Relaxed structures: In0.4375Ga0.5625As0.4375Sb0.5625/AlSb on InAs(001)

Each layer is strained to the substrate's lattice, and an alloy is one quasirandom cell.

A superlattice of the two layers (Al24As10Ga15In9Sb38), relaxed in r2SCAN:
96
Lattice="8.6069 0 0 0 8.6069 0 0 0 37.0096" pbc="T T T"
Ga 4.336 4.264 0.656
In 8.56 4.308 0.658
Ga 4.307 0.05 0.807
Ga 8.583 0.03 0.817
As 2.151 0.102 2.141
As 6.434 0.023 2.215
Sb 2.238 4.205 2.2
Sb 6.353 4.299 2.332
Ga 2.115 2.041 3.691
Ga 6.485 2.016 3.736
In 2.205 6.562 3.674
Ga 6.382 6.606 3.685
As 0.014 2.065 5.032
Sb 8.506 6.487 5.197
Sb 4.283 2.083 5.277
Sb 4.383 6.511 5.411
In 8.567 4.126 6.671
In 0.06 0.127 6.821
Ga 4.351 4.254 6.826
Ga 4.234 0.043 6.943
As 2.22 0.053 8.339
Sb 2.198 4.284 8.338
Sb 6.382 0.126 8.437
Sb 6.417 4.156 8.474
In 2.118 6.584 9.941
In 2.201 2.059 10.042
In 6.513 6.48 10.032
Ga 6.415 2.097 10.135
As 8.522 2.021 11.444
As 4.398 2.097 11.592
As 0.033 6.627 11.551
Sb 4.29 6.473 11.713
In 8.598 4.293 12.809
Ga 8.576 0.064 13
Ga 4.334 4.133 13.001
Ga 4.342 0.135 13.136
As 2.113 0.16 14.373
As 6.5 0.052 14.488
Sb 2.191 4.157 14.475
Sb 6.435 4.285 14.553
In 2.163 6.584 15.847
Ga 6.454 6.591 15.898
Ga 2.044 2.026 16.006
Ga 6.56 2.047 16.005
Sb 4.303 2.085 17.45
As 8.604 2.094 17.465
Sb 4.386 6.512 17.518
Sb 8.534 6.478 17.497
Al 8.593 4.17 18.88
Al 8.592 0.101 18.959
Al 4.321 4.277 18.961
Al 4.323 0.018 19.089
Sb 2.131 4.282 20.48
Sb 6.48 4.261 20.515
Sb 2.119 0.014 20.553
Sb 6.493 0.03 20.591
Al 2.149 2.166 22.102
Al 6.46 2.166 22.146
Al 2.124 6.435 22.065
Al 6.483 6.432 22.072
Sb 4.302 6.445 23.614
Sb 0.012 2.16 23.684
Sb 4.293 2.157 23.674
Sb 0.002 6.444 23.665
Al 0.002 4.307 25.236
Al 4.3 4.316 25.216
Al 0.003 8.602 25.227
Al 4.3 8.591 25.208
Sb 2.154 4.308 26.784
Sb 6.451 4.308 26.781
Sb 2.156 8.603 26.789
Sb 6.45 8.604 26.785
Al 2.149 2.16 28.346
Al 6.454 2.159 28.346
Al 2.149 6.449 28.348
Al 6.455 6.45 28.349
Sb 4.3 2.177 29.907
Sb 8.606 2.164 29.919
Sb 0.001 6.445 29.912
Sb 4.299 6.436 29.904
Al 4.294 0.001 31.419
Al 0.001 4.312 31.504
Al 4.297 4.31 31.508
Al 0.004 8.602 31.461
Sb 2.171 8.606 33.003
Sb 6.431 8.594 32.975
Sb 2.148 4.313 33.092
Sb 6.453 4.322 33.077
Al 2.16 2.115 34.605
Al 6.441 2.107 34.554
Al 2.175 6.503 34.626
Al 6.425 6.508 34.617
Sb 8.579 2.033 36.1
Sb 8.599 6.602 36.131
Sb 4.326 2.116 36.151
Sb 4.304 6.496 36.237
